Relaxed surfaces of Pd5AgSn2 (Pbam)

Miller indices refer to the conventional cell with roughly a = 5.7 Å, b = 11.3 Å, c = 4.0 Å. A slab's termination, or an adsorbate's site, needn't be the most stable one. Unless it was free, the lattice is the bulk crystal's, which may come from another functional.

A (041) slab (8 Ag, 40 Pd and 16 Sn atoms), relaxed in r2SCAN:
64
Lattice="5.6691 0 0 0 19.8924 0 0 0 21.5393" pbc="T T F"
Ag 2.788 6.44 7.123
Ag 0.047 16.386 7.123
Sn 1.192 3.876 7.205
Sn 1.643 13.822 7.205
Pd 2.645 1.49 7.344
Pd 5.476 1.464 7.32
Pd 1.567 8.934 7.306
Sn 4.453 9.002 7.307
Pd 0.189 11.436 7.344
Pd 3.028 11.41 7.32
Pd 1.268 18.88 7.306
Sn 4.051 18.948 7.307
Pd 4.097 3.987 7.424
Pd 5.627 6.438 7.372
Pd 4.407 13.933 7.424
Pd 2.877 16.384 7.372
Sn 1.224 0.526 9.491
Pd 1.584 5.51 9.538
Sn 1.61 10.472 9.491
Pd 1.25 15.457 9.538
Pd 4.142 0.589 9.643
Ag 2.815 3.025 9.641
Pd 3.074 7.949 9.553
Pd 4.361 10.536 9.643
Ag 0.02 12.971 9.641
Pd 5.43 17.896 9.553
Pd 5.646 3.06 9.671
Sn 4.462 5.579 9.661
Pd 0.238 8.043 9.654
Pd 2.857 13.006 9.671
Sn 4.042 15.525 9.661
Pd 2.597 17.989 9.654
Pd 1.527 2.127 11.897
Pd 3.072 4.62 11.885
Sn 1.627 7.083 11.878
Pd 2.812 9.603 11.869
Ag 5.649 9.638 11.899
Pd 1.308 12.073 11.897
Pd 5.431 14.566 11.885
Sn 1.207 17.03 11.878
Pd 0.023 19.549 11.869
Ag 2.854 19.584 11.899
Sn 4.445 2.191 12.048
Pd 0.239 4.713 11.987
Pd 4.419 7.152 12.002
Sn 4.059 12.137 12.048
Pd 2.595 14.66 11.987
Pd 4.085 17.099 12.002
Pd 1.262 8.676 14.115
Pd 1.572 18.622 14.115
Pd 3.024 1.227 14.195
Pd 0.193 1.253 14.22
Sn 1.618 3.661 14.232
Pd 4.401 3.729 14.233
Pd 2.792 6.224 14.167
Pd 2.641 11.199 14.22
Pd 5.48 11.173 14.195
Sn 1.216 13.607 14.232
Pd 4.102 13.675 14.233
Pd 0.042 16.171 14.167
Sn 4.026 8.787 14.335
Sn 4.477 18.733 14.335
Ag 5.622 6.223 14.416
Ag 2.881 16.169 14.416

A (041) slab with H added as an adsorbate (16 Ag, 1 H, 80 Pd and 32 Sn atoms), relaxed in r2SCAN with the first 64 atoms held:
129
Lattice="11.3381 0 0 0 19.8924 0 0 0 21.5393" pbc="T T F"
Ag 2.788 6.44 5.873
Ag 8.457 6.44 5.873
Ag 0.047 16.386 5.873
Ag 5.716 16.386 5.873
Sn 1.192 3.876 5.955
Sn 6.861 3.876 5.955
Sn 1.643 13.822 5.955
Sn 7.312 13.822 5.955
Pd 2.645 1.49 6.094
Pd 5.476 1.464 6.07
Pd 8.314 1.49 6.094
Pd 11.145 1.464 6.07
Pd 5.627 6.438 6.122
Pd 11.296 6.438 6.122
Pd 1.567 8.934 6.056
Pd 7.236 8.934 6.056
Sn 4.453 9.002 6.057
Sn 10.122 9.002 6.057
Pd 0.189 11.436 6.094
Pd 3.028 11.41 6.07
Pd 5.858 11.436 6.094
Pd 8.697 11.41 6.07
Pd 2.877 16.384 6.122
Pd 8.546 16.384 6.122
Pd 1.268 18.88 6.056
Sn 4.051 18.948 6.057
Pd 6.937 18.88 6.056
Sn 9.72 18.948 6.057
Pd 4.097 3.987 6.174
Pd 9.766 3.987 6.174
Pd 4.407 13.933 6.174
Pd 10.076 13.933 6.174
Sn 1.224 0.526 8.241
Sn 6.893 0.526 8.241
Sn 1.61 10.472 8.241
Sn 7.279 10.472 8.241
Pd 1.584 5.51 8.288
Pd 7.253 5.51 8.288
Pd 3.074 7.949 8.303
Pd 8.743 7.949 8.303
Pd 1.25 15.457 8.288
Pd 6.919 15.457 8.288
Pd 5.43 17.896 8.303
Pd 11.099 17.896 8.303
Pd 4.142 0.589 8.393
Pd 9.812 0.589 8.393
Ag 2.815 3.025 8.391
Ag 8.484 3.025 8.391
Pd 5.646 3.06 8.421
Pd 11.315 3.06 8.421
Sn 4.462 5.579 8.411
Sn 10.131 5.579 8.411
Pd 0.238 8.043 8.404
Pd 5.907 8.043 8.404
Pd 4.361 10.536 8.393
Pd 10.03 10.536 8.393
Ag 0.02 12.971 8.391
Pd 2.857 13.006 8.421
Ag 5.689 12.971 8.391
Pd 8.526 13.006 8.421
Sn 4.042 15.525 8.411
Sn 9.711 15.525 8.411
Pd 2.597 17.989 8.404
Pd 8.266 17.989 8.404
Pd 1.527 2.13 10.649
Pd 7.195 2.13 10.649
Pd 3.071 4.622 10.638
Pd 8.741 4.621 10.638
Sn 1.626 7.084 10.627
Sn 7.298 7.083 10.627
Pd 2.818 9.608 10.62
Pd 8.479 9.604 10.617
Ag 11.321 9.638 10.649
Pd 1.315 12.071 10.65
Pd 5.436 14.567 10.64
Pd 11.101 14.569 10.638
Sn 1.21 17.033 10.63
Sn 6.878 17.036 10.629
Pd 0.024 19.551 10.617
Pd 5.691 19.551 10.619
Ag 8.525 19.586 10.65
Pd 0.239 4.713 10.737
Pd 5.908 4.713 10.737
Pd 4.418 7.152 10.745
Ag 5.647 9.645 10.66
Pd 6.971 12.076 10.652
Pd 2.601 14.65 10.736
Pd 8.269 14.663 10.729
Pd 4.087 17.097 10.749
Ag 2.856 19.585 10.65
Sn 4.444 2.192 10.801
Sn 10.113 2.192 10.801
Pd 10.087 7.155 10.752
Sn 4.064 12.142 10.792
Sn 9.728 12.134 10.796
Pd 9.758 17.102 10.754
Pd 3.023 1.227 12.949
Pd 8.692 1.231 12.948
Pd 2.792 6.22 12.919
Pd 8.465 6.227 12.92
Pd 1.267 8.684 12.864
Pd 6.936 8.679 12.866
Pd 11.156 11.173 12.942
Pd 0.036 16.181 12.921
Pd 5.706 16.179 12.919
Pd 1.572 18.624 12.868
Pd 7.239 18.629 12.868
Pd 0.194 1.254 12.971
Pd 5.862 1.255 12.972
Sn 1.618 3.657 12.99
Pd 4.401 3.729 12.986
Sn 7.291 3.661 12.988
Pd 10.073 3.731 12.987
Pd 2.657 11.206 13.016
Pd 5.482 11.173 13.002
Pd 8.312 11.194 12.966
Sn 1.188 13.619 12.967
Sn 6.902 13.625 12.974
Pd 4.112 13.66 13.02
Pd 9.758 13.676 12.983
Sn 4.028 8.755 13.072
Sn 9.697 8.785 13.084
Sn 4.476 18.739 13.087
Sn 10.145 18.743 13.089
Ag 5.628 6.22 13.162
Ag 11.294 6.226 13.162
Ag 2.882 16.164 13.153
Ag 8.548 16.179 13.163
H 4.076 12.012 13.853

A (041) slab with H added as an adsorbate (16 Ag, 1 H, 80 Pd and 32 Sn atoms), relaxed in r2SCAN with the first 64 atoms held:
129
Lattice="11.3381 0 0 0 19.8924 0 0 0 21.5393" pbc="T T F"
Ag 2.788 6.44 5.873
Ag 8.457 6.44 5.873
Ag 0.047 16.386 5.873
Ag 5.716 16.386 5.873
Sn 1.192 3.876 5.955
Sn 6.861 3.876 5.955
Sn 1.643 13.822 5.955
Sn 7.312 13.822 5.955
Pd 2.645 1.49 6.094
Pd 5.476 1.464 6.07
Pd 8.314 1.49 6.094
Pd 11.145 1.464 6.07
Pd 5.627 6.438 6.122
Pd 11.296 6.438 6.122
Pd 1.567 8.934 6.056
Pd 7.236 8.934 6.056
Sn 4.453 9.002 6.057
Sn 10.122 9.002 6.057
Pd 0.189 11.436 6.094
Pd 3.028 11.41 6.07
Pd 5.858 11.436 6.094
Pd 8.697 11.41 6.07
Pd 2.877 16.384 6.122
Pd 8.546 16.384 6.122
Pd 1.268 18.88 6.056
Sn 4.051 18.948 6.057
Pd 6.937 18.88 6.056
Sn 9.72 18.948 6.057
Pd 4.097 3.987 6.174
Pd 9.766 3.987 6.174
Pd 4.407 13.933 6.174
Pd 10.076 13.933 6.174
Sn 1.224 0.526 8.241
Sn 6.893 0.526 8.241
Sn 1.61 10.472 8.241
Sn 7.279 10.472 8.241
Pd 1.584 5.51 8.288
Pd 7.253 5.51 8.288
Pd 3.074 7.949 8.303
Pd 8.743 7.949 8.303
Pd 1.25 15.457 8.288
Pd 6.919 15.457 8.288
Pd 5.43 17.896 8.303
Pd 11.099 17.896 8.303
Pd 4.142 0.589 8.393
Pd 9.812 0.589 8.393
Ag 2.815 3.025 8.391
Ag 8.484 3.025 8.391
Pd 5.646 3.06 8.421
Pd 11.315 3.06 8.421
Sn 4.462 5.579 8.411
Sn 10.131 5.579 8.411
Pd 0.238 8.043 8.404
Pd 5.907 8.043 8.404
Pd 4.361 10.536 8.393
Pd 10.03 10.536 8.393
Ag 0.02 12.971 8.391
Pd 2.857 13.006 8.421
Ag 5.689 12.971 8.391
Pd 8.526 13.006 8.421
Sn 4.042 15.525 8.411
Sn 9.711 15.525 8.411
Pd 2.597 17.989 8.404
Pd 8.266 17.989 8.404
Pd 1.526 2.127 10.643
Pd 8.734 4.623 10.638
Sn 1.631 7.084 10.62
Sn 7.295 7.088 10.622
Pd 2.812 9.604 10.621
Pd 8.483 9.611 10.617
Ag 5.657 9.651 10.641
Pd 1.304 12.069 10.646
Pd 5.438 14.575 10.636
Pd 11.106 14.57 10.637
Sn 1.209 17.034 10.63
Sn 6.879 17.037 10.629
Pd 0.02 19.553 10.62
Pd 5.69 19.555 10.619
Ag 8.521 19.587 10.649
Pd 7.195 2.134 10.651
Pd 3.059 4.637 10.652
Pd 0.23 4.713 10.732
Pd 5.901 4.719 10.738
Pd 10.078 7.15 10.743
Ag 11.332 9.619 10.673
Pd 6.984 12.085 10.653
Pd 2.598 14.66 10.736
Pd 8.269 14.664 10.734
Ag 2.854 19.586 10.65
Sn 4.441 2.198 10.8
Sn 10.11 2.192 10.796
Pd 4.411 7.16 10.751
Sn 9.738 12.139 10.798
Sn 4.061 12.152 10.795
Pd 4.087 17.103 10.75
Pd 9.757 17.102 10.75
Pd 3.023 1.231 12.947
Pd 8.687 1.23 12.947
Pd 8.454 6.229 12.914
Pd 1.302 8.674 12.943
Pd 6.93 8.689 12.865
Pd 5.499 11.206 12.944
Pd 11.163 11.174 12.949
Pd 0.04 16.177 12.921
Pd 5.709 16.185 12.92
Pd 1.568 18.629 12.867
Pd 7.238 18.632 12.869
Pd 0.186 1.254 12.97
Pd 5.858 1.262 12.971
Sn 1.611 3.646 12.974
Pd 4.395 3.743 12.984
Sn 7.281 3.665 12.988
Pd 10.058 3.73 12.979
Pd 2.77 6.246 12.974
Pd 2.653 11.223 12.964
Pd 8.32 11.217 12.973
Sn 1.217 13.618 12.982
Sn 6.893 13.634 12.988
Pd 4.111 13.694 12.985
Pd 9.775 13.679 12.984
Sn 4.073 8.832 13.053
Sn 9.674 8.806 13.07
Sn 4.478 18.737 13.089
Sn 10.143 18.735 13.087
Ag 5.614 6.233 13.153
Ag 11.258 6.22 13.176
Ag 2.879 16.179 13.163
Ag 8.551 16.178 13.164
H 1.564 7.19 13.906

A (041) slab with H added as an adsorbate (16 Ag, 1 H, 80 Pd and 32 Sn atoms), relaxed in r2SCAN with the first 64 atoms held:
129
Lattice="11.3381 0 0 0 19.8924 0 0 0 21.5393" pbc="T T F"
Ag 2.788 6.44 5.873
Ag 8.457 6.44 5.873
Ag 0.047 16.386 5.873
Ag 5.716 16.386 5.873
Sn 1.192 3.876 5.955
Sn 6.861 3.876 5.955
Sn 1.643 13.822 5.955
Sn 7.312 13.822 5.955
Pd 2.645 1.49 6.094
Pd 5.476 1.464 6.07
Pd 8.314 1.49 6.094
Pd 11.145 1.464 6.07
Pd 5.627 6.438 6.122
Pd 11.296 6.438 6.122
Pd 1.567 8.934 6.056
Pd 7.236 8.934 6.056
Sn 4.453 9.002 6.057
Sn 10.122 9.002 6.057
Pd 0.189 11.436 6.094
Pd 3.028 11.41 6.07
Pd 5.858 11.436 6.094
Pd 8.697 11.41 6.07
Pd 2.877 16.384 6.122
Pd 8.546 16.384 6.122
Pd 1.268 18.88 6.056
Sn 4.051 18.948 6.057
Pd 6.937 18.88 6.056
Sn 9.72 18.948 6.057
Pd 4.097 3.987 6.174
Pd 9.766 3.987 6.174
Pd 4.407 13.933 6.174
Pd 10.076 13.933 6.174
Sn 1.224 0.526 8.241
Sn 6.893 0.526 8.241
Sn 1.61 10.472 8.241
Sn 7.279 10.472 8.241
Pd 1.584 5.51 8.288
Pd 7.253 5.51 8.288
Pd 3.074 7.949 8.303
Pd 8.743 7.949 8.303
Pd 1.25 15.457 8.288
Pd 6.919 15.457 8.288
Pd 5.43 17.896 8.303
Pd 11.099 17.896 8.303
Pd 4.142 0.589 8.393
Pd 9.812 0.589 8.393
Ag 2.815 3.025 8.391
Ag 8.484 3.025 8.391
Pd 5.646 3.06 8.421
Pd 11.315 3.06 8.421
Sn 4.462 5.579 8.411
Sn 10.131 5.579 8.411
Pd 0.238 8.043 8.404
Pd 5.907 8.043 8.404
Pd 4.361 10.536 8.393
Pd 10.03 10.536 8.393
Ag 0.02 12.971 8.391
Pd 2.857 13.006 8.421
Ag 5.689 12.971 8.391
Pd 8.526 13.006 8.421
Sn 4.042 15.525 8.411
Sn 9.711 15.525 8.411
Pd 2.597 17.989 8.404
Pd 8.266 17.989 8.404
Pd 1.524 2.129 10.647
Pd 7.194 2.13 10.649
Pd 3.073 4.617 10.633
Pd 8.741 4.623 10.636
Sn 1.632 7.074 10.613
Sn 7.298 7.081 10.627
Pd 2.817 9.61 10.621
Ag 5.652 9.639 10.643
Pd 8.483 9.603 10.619
Pd 6.972 12.076 10.64
Pd 5.43 14.573 10.633
Pd 11.098 14.571 10.638
Sn 1.205 17.035 10.63
Sn 6.874 17.038 10.63
Pd 0.02 19.552 10.617
Ag 2.852 19.585 10.649
Pd 5.689 19.551 10.619
Ag 8.521 19.586 10.65
Pd 0.236 4.709 10.737
Pd 5.907 4.712 10.738
Ag 11.315 9.639 10.667
Pd 1.303 12.078 10.659
Pd 2.591 14.66 10.734
Pd 8.258 14.663 10.73
Sn 4.443 2.189 10.8
Sn 10.11 2.189 10.8
Pd 4.417 7.154 10.752
Pd 10.094 7.158 10.762
Sn 4.062 12.146 10.793
Sn 9.719 12.146 10.791
Pd 4.084 17.099 10.751
Pd 9.751 17.1 10.751
Pd 3.02 1.226 12.948
Pd 2.785 6.226 12.909
Pd 8.455 6.22 12.923
Pd 1.271 8.649 12.907
Pd 6.911 8.674 12.865
Pd 5.47 11.178 12.934
Pd 0.029 16.182 12.921
Pd 5.701 16.175 12.918
Pd 1.566 18.627 12.868
Pd 7.237 18.624 12.868
Pd 8.688 1.226 12.95
Pd 0.19 1.254 12.972
Pd 5.859 1.254 12.973
Sn 1.616 3.657 12.987
Pd 4.395 3.728 12.984
Sn 7.284 3.656 12.987
Pd 10.065 3.724 12.985
Pd 2.661 11.228 13.033
Pd 8.294 11.201 12.959
Pd 11.103 11.173 13.008
Sn 1.201 13.635 12.988
Sn 6.872 13.615 12.976
Pd 4.091 13.676 12.981
Pd 9.762 13.67 12.98
Sn 4.048 8.776 13.087
Sn 9.649 8.77 13.093
Sn 4.474 18.737 13.088
Sn 10.14 18.74 13.087
Ag 5.618 6.215 13.168
Ag 11.285 6.211 13.166
Ag 2.874 16.175 13.164
Ag 8.543 16.168 13.161
H 1.217 10.322 13.561

A (041) slab with S added as an adsorbate (16 Ag, 80 Pd, 1 S and 32 Sn atoms), relaxed in r2SCAN with the first 64 atoms held:
129
Lattice="11.3381 0 0 0 19.8924 0 0 0 21.5393" pbc="T T F"
Ag 2.788 6.44 5.873
Ag 8.457 6.44 5.873
Ag 0.047 16.386 5.873
Ag 5.716 16.386 5.873
Sn 1.192 3.876 5.955
Sn 6.861 3.876 5.955
Sn 1.643 13.822 5.955
Sn 7.312 13.822 5.955
Pd 2.645 1.49 6.094
Pd 5.476 1.464 6.07
Pd 8.314 1.49 6.094
Pd 11.145 1.464 6.07
Pd 5.627 6.438 6.122
Pd 11.296 6.438 6.122
Pd 1.567 8.934 6.056
Pd 7.236 8.934 6.056
Sn 4.453 9.002 6.057
Sn 10.122 9.002 6.057
Pd 0.189 11.436 6.094
Pd 3.028 11.41 6.07
Pd 5.858 11.436 6.094
Pd 8.697 11.41 6.07
Pd 2.877 16.384 6.122
Pd 8.546 16.384 6.122
Pd 1.268 18.88 6.056
Sn 4.051 18.948 6.057
Pd 6.937 18.88 6.056
Sn 9.72 18.948 6.057
Pd 4.097 3.987 6.174
Pd 9.766 3.987 6.174
Pd 4.407 13.933 6.174
Pd 10.076 13.933 6.174
Sn 1.224 0.526 8.241
Sn 6.893 0.526 8.241
Sn 1.61 10.472 8.241
Sn 7.279 10.472 8.241
Pd 1.584 5.51 8.288
Pd 7.253 5.51 8.288
Pd 3.074 7.949 8.303
Pd 8.743 7.949 8.303
Pd 1.25 15.457 8.288
Pd 6.919 15.457 8.288
Pd 5.43 17.896 8.303
Pd 11.099 17.896 8.303
Pd 4.142 0.589 8.393
Pd 9.812 0.589 8.393
Ag 2.815 3.025 8.391
Ag 8.484 3.025 8.391
Pd 5.646 3.06 8.421
Pd 11.315 3.06 8.421
Sn 4.462 5.579 8.411
Sn 10.131 5.579 8.411
Pd 0.238 8.043 8.404
Pd 5.907 8.043 8.404
Pd 4.361 10.536 8.393
Pd 10.03 10.536 8.393
Ag 0.02 12.971 8.391
Pd 2.857 13.006 8.421
Ag 5.689 12.971 8.391
Pd 8.526 13.006 8.421
Sn 4.042 15.525 8.411
Sn 9.711 15.525 8.411
Pd 2.597 17.989 8.404
Pd 8.266 17.989 8.404
Pd 1.528 2.128 10.647
Pd 7.197 2.132 10.648
Pd 3.076 4.615 10.633
Pd 8.748 4.618 10.635
Sn 1.631 7.079 10.621
Sn 7.304 7.074 10.621
Pd 2.825 9.615 10.627
Ag 5.65 9.642 10.645
Pd 8.485 9.591 10.613
Ag 11.331 9.648 10.64
Pd 6.974 12.075 10.649
Pd 5.424 14.557 10.637
Pd 11.065 14.583 10.613
Sn 1.213 17.029 10.623
Sn 6.868 17.044 10.621
Pd 0.027 19.549 10.613
Pd 5.688 19.55 10.622
Ag 2.857 19.586 10.645
Ag 8.522 19.595 10.646
Pd 0.246 4.71 10.737
Pd 5.914 4.707 10.738
Pd 4.426 7.144 10.744
Pd 1.301 12.104 10.7
Pd 8.244 14.675 10.715
Pd 4.064 17.084 10.749
Pd 9.744 17.12 10.737
Sn 4.446 2.189 10.797
Sn 10.117 2.189 10.797
Pd 10.098 7.153 10.753
Sn 9.729 12.121 10.796
Sn 4.034 12.158 10.828
Pd 2.558 14.632 10.806
Pd 1.25 8.644 12.84
Pd 3.03 1.221 12.945
Pd 8.699 1.232 12.947
Pd 2.797 6.209 12.914
Pd 8.469 6.219 12.918
Pd 6.935 8.656 12.854
Pd 5.518 11.149 12.948
Pd 11.163 11.165 12.948
Pd 0.026 16.199 12.903
Pd 5.721 16.209 12.9
Pd 1.586 18.617 12.86
Pd 7.251 18.645 12.867
Pd 0.201 1.248 12.97
Pd 5.867 1.257 12.973
Sn 1.621 3.646 12.99
Pd 4.399 3.721 12.985
Sn 7.293 3.656 12.99
Pd 10.073 3.722 12.984
Pd 2.691 11.07 13.019
Pd 8.325 11.165 12.962
Sn 6.961 13.616 12.981
Sn 1.066 13.666 13.038
Pd 4.288 13.727 13.038
Pd 9.705 13.678 12.975
Sn 4.048 8.713 13.071
Sn 9.702 8.765 13.079
Sn 4.482 18.738 13.086
Sn 10.154 18.744 13.09
Ag 5.637 6.2 13.169
Ag 11.296 6.2 13.169
Ag 2.891 16.155 13.18
Ag 8.548 16.199 13.152
S 2.826 12.796 14.619

A (041) slab with S added as an adsorbate (16 Ag, 80 Pd, 1 S and 32 Sn atoms), relaxed in r2SCAN with the first 64 atoms held:
129
Lattice="11.3381 0 0 0 19.8924 0 0 0 21.5393" pbc="T T F"
Ag 2.788 6.44 5.873
Ag 8.457 6.44 5.873
Ag 0.047 16.386 5.873
Ag 5.716 16.386 5.873
Sn 1.192 3.876 5.955
Sn 6.861 3.876 5.955
Sn 1.643 13.822 5.955
Sn 7.312 13.822 5.955
Pd 2.645 1.49 6.094
Pd 5.476 1.464 6.07
Pd 8.314 1.49 6.094
Pd 11.145 1.464 6.07
Pd 5.627 6.438 6.122
Pd 11.296 6.438 6.122
Pd 1.567 8.934 6.056
Pd 7.236 8.934 6.056
Sn 4.453 9.002 6.057
Sn 10.122 9.002 6.057
Pd 0.189 11.436 6.094
Pd 3.028 11.41 6.07
Pd 5.858 11.436 6.094
Pd 8.697 11.41 6.07
Pd 2.877 16.384 6.122
Pd 8.546 16.384 6.122
Pd 1.268 18.88 6.056
Sn 4.051 18.948 6.057
Pd 6.937 18.88 6.056
Sn 9.72 18.948 6.057
Pd 4.097 3.987 6.174
Pd 9.766 3.987 6.174
Pd 4.407 13.933 6.174
Pd 10.076 13.933 6.174
Sn 1.224 0.526 8.241
Sn 6.893 0.526 8.241
Sn 1.61 10.472 8.241
Sn 7.279 10.472 8.241
Pd 1.584 5.51 8.288
Pd 7.253 5.51 8.288
Pd 3.074 7.949 8.303
Pd 8.743 7.949 8.303
Pd 1.25 15.457 8.288
Pd 6.919 15.457 8.288
Pd 5.43 17.896 8.303
Pd 11.099 17.896 8.303
Pd 4.142 0.589 8.393
Pd 9.812 0.589 8.393
Ag 2.815 3.025 8.391
Ag 8.484 3.025 8.391
Pd 5.646 3.06 8.421
Pd 11.315 3.06 8.421
Sn 4.462 5.579 8.411
Sn 10.131 5.579 8.411
Pd 0.238 8.043 8.404
Pd 5.907 8.043 8.404
Pd 4.361 10.536 8.393
Pd 10.03 10.536 8.393
Ag 0.02 12.971 8.391
Pd 2.857 13.006 8.421
Ag 5.689 12.971 8.391
Pd 8.526 13.006 8.421
Sn 4.042 15.525 8.411
Sn 9.711 15.525 8.411
Pd 2.597 17.989 8.404
Pd 8.266 17.989 8.404
Pd 1.525 2.132 10.649
Pd 7.196 2.13 10.649
Pd 3.073 4.619 10.634
Pd 8.744 4.619 10.636
Sn 1.627 7.086 10.627
Sn 7.297 7.083 10.625
Pd 2.816 9.614 10.622
Pd 8.477 9.609 10.616
Ag 11.32 9.64 10.647
Pd 5.435 14.574 10.638
Pd 11.1 14.571 10.627
Sn 1.214 17.028 10.632
Sn 6.872 17.037 10.631
Pd 0.026 19.55 10.615
Pd 5.689 19.549 10.619
Ag 2.855 19.589 10.647
Ag 8.525 19.588 10.648
Pd 0.241 4.717 10.736
Pd 5.911 4.713 10.737
Pd 4.419 7.149 10.735
Ag 5.643 9.655 10.668
Pd 1.315 12.069 10.651
Pd 6.961 12.079 10.659
Pd 2.602 14.64 10.746
Pd 8.271 14.668 10.713
Pd 9.757 17.106 10.747
Sn 4.445 2.192 10.798
Sn 10.114 2.191 10.799
Pd 10.086 7.157 10.757
Sn 4.067 12.149 10.825
Sn 9.725 12.131 10.802
Pd 4.071 17.095 10.755
Pd 3.024 1.226 12.948
Pd 8.694 1.233 12.949
Pd 2.791 6.2 12.913
Pd 8.47 6.216 12.919
Pd 1.261 8.675 12.856
Pd 6.948 8.662 12.854
Pd 11.144 11.172 12.943
Pd 0.024 16.187 12.914
Pd 5.703 16.206 12.916
Pd 1.582 18.621 12.864
Pd 7.239 18.643 12.869
Pd 0.197 1.249 12.972
Pd 5.861 1.256 12.972
Sn 1.617 3.653 12.991
Pd 4.401 3.724 12.984
Sn 7.289 3.659 12.989
Pd 10.076 3.726 12.985
Pd 2.639 11.213 13.041
Pd 8.306 11.19 12.969
Sn 1.161 13.626 12.964
Sn 6.932 13.642 12.977
Pd 9.746 13.693 12.974
Sn 4.016 8.728 13.066
Sn 9.694 8.787 13.081
Pd 5.494 11.137 13.055
Pd 4.186 13.707 13.055
Sn 4.471 18.739 13.086
Sn 10.148 18.743 13.089
Ag 5.627 6.211 13.159
Ag 11.293 6.221 13.166
Ag 2.875 16.15 13.178
Ag 8.544 16.193 13.157
S 4.061 12.052 14.722

A (201) slab (8 Ag, 40 Pd and 16 Sn atoms), relaxed in r2SCAN:
64
Lattice="9.9586 0 0 0 11.2947 0 0 0 21.6939" pbc="T T F"
Ag 6.643 5.65 7.19
Sn 3.987 7.179 7.208
Sn 8.966 9.763 7.208
Ag 1.664 11.292 7.19
Pd 9.076 6.974 7.332
Pd 6.493 8.44 7.274
Pd 1.513 8.502 7.274
Pd 4.097 9.968 7.332
Sn 4.269 1.535 7.439
Sn 9.249 4.113 7.439
Pd 1.651 5.663 7.426
Pd 6.63 11.279 7.426
Pd 9.193 1.326 7.555
Pd 1.766 2.796 7.55
Pd 6.745 2.852 7.55
Pd 4.213 4.321 7.555
Sn 0.654 7.159 9.517
Sn 5.633 9.783 9.517
Pd 5.673 6.946 9.552
Pd 3.13 8.477 9.557
Pd 8.11 8.465 9.557
Pd 0.694 9.996 9.552
Pd 3.194 0.032 9.662
Pd 8.173 5.616 9.662
Ag 3.223 5.659 9.734
Ag 8.202 11.283 9.734
Pd 5.777 1.369 9.769
Sn 0.842 1.508 9.788
Sn 5.822 4.139 9.788
Pd 0.798 4.278 9.769
Pd 8.295 2.792 9.875
Pd 3.316 2.855 9.875
Pd 9.731 8.44 11.819
Pd 4.752 8.502 11.819
Pd 2.291 7.016 11.925
Sn 7.226 7.156 11.906
Sn 2.246 9.787 11.906
Pd 7.27 9.926 11.925
Ag 4.845 0.012 11.96
Ag 9.824 5.635 11.96
Pd 4.874 5.679 12.032
Pd 9.854 11.263 12.032
Pd 2.395 1.298 12.141
Pd 4.938 2.83 12.136
Pd 9.917 2.817 12.136
Pd 7.374 4.349 12.141
Sn 7.414 1.512 12.177
Sn 2.435 4.135 12.177
Pd 8.834 6.974 14.139
Pd 6.302 8.443 14.144
Pd 1.323 8.499 14.144
Pd 3.854 9.968 14.139
Pd 6.417 0.015 14.268
Pd 1.438 5.632 14.268
Sn 3.799 7.182 14.255
Sn 8.778 9.76 14.255
Pd 8.951 1.327 14.362
Pd 1.575 2.793 14.42
Pd 6.555 2.854 14.42
Pd 3.971 4.321 14.362
Ag 1.425 0.002 14.504
Sn 4.081 1.532 14.486
Sn 9.061 4.115 14.486
Ag 6.404 5.645 14.504

A (201) slab with H added as an adsorbate (8 Ag, 1 H, 40 Pd and 16 Sn atoms), relaxed in r2SCAN with the first 32 atoms held:
65
Lattice="9.9586 0 0 0 11.2947 0 0 0 21.6939" pbc="T T F"
Ag 6.643 5.65 5.94
Ag 1.664 11.292 5.94
Sn 3.987 7.179 5.958
Pd 6.493 8.44 6.024
Pd 1.513 8.502 6.024
Sn 8.966 9.763 5.958
Pd 9.076 6.974 6.082
Pd 4.097 9.968 6.082
Sn 4.269 1.535 6.189
Sn 9.249 4.113 6.189
Pd 1.651 5.663 6.176
Pd 6.63 11.279 6.176
Pd 9.193 1.326 6.305
Pd 1.766 2.796 6.3
Pd 6.745 2.852 6.3
Pd 4.213 4.321 6.305
Pd 5.673 6.946 8.302
Sn 0.654 7.159 8.267
Pd 3.13 8.477 8.307
Pd 8.11 8.465 8.307
Sn 5.633 9.783 8.267
Pd 0.694 9.996 8.302
Pd 3.194 0.032 8.412
Pd 8.173 5.616 8.412
Pd 5.777 1.369 8.519
Sn 0.842 1.508 8.538
Sn 5.822 4.139 8.538
Pd 0.798 4.278 8.519
Ag 3.223 5.659 8.484
Ag 8.202 11.283 8.484
Pd 8.295 2.792 8.625
Pd 3.316 2.855 8.625
Pd 9.739 8.442 10.575
Pd 4.758 8.506 10.575
Ag 4.856 0.016 10.727
Ag 9.829 5.642 10.708
Pd 2.3 7.019 10.681
Sn 7.232 7.156 10.654
Sn 2.253 9.788 10.655
Pd 7.271 9.932 10.679
Pd 4.881 5.679 10.782
Pd 9.845 11.269 10.793
Pd 2.39 1.298 10.882
Sn 7.422 1.508 10.92
Pd 4.942 2.827 10.885
Pd 9.919 2.821 10.884
Sn 2.444 4.14 10.922
Pd 7.377 4.337 10.894
Pd 8.85 6.969 12.903
Pd 6.315 8.436 12.897
Pd 1.345 8.499 12.902
Pd 3.868 9.963 12.901
Pd 1.461 5.64 13.02
Sn 3.82 7.18 13.013
Sn 8.799 9.735 12.994
Pd 6.438 0.004 13.08
Pd 3.984 4.315 13.111
Ag 1.424 0.005 13.246
Pd 8.944 1.351 13.153
Sn 4.054 1.522 13.222
Pd 1.576 2.8 13.164
Pd 6.546 2.831 13.208
Sn 9.081 4.145 13.22
Ag 6.417 5.632 13.245
H 7.314 1.353 14.007
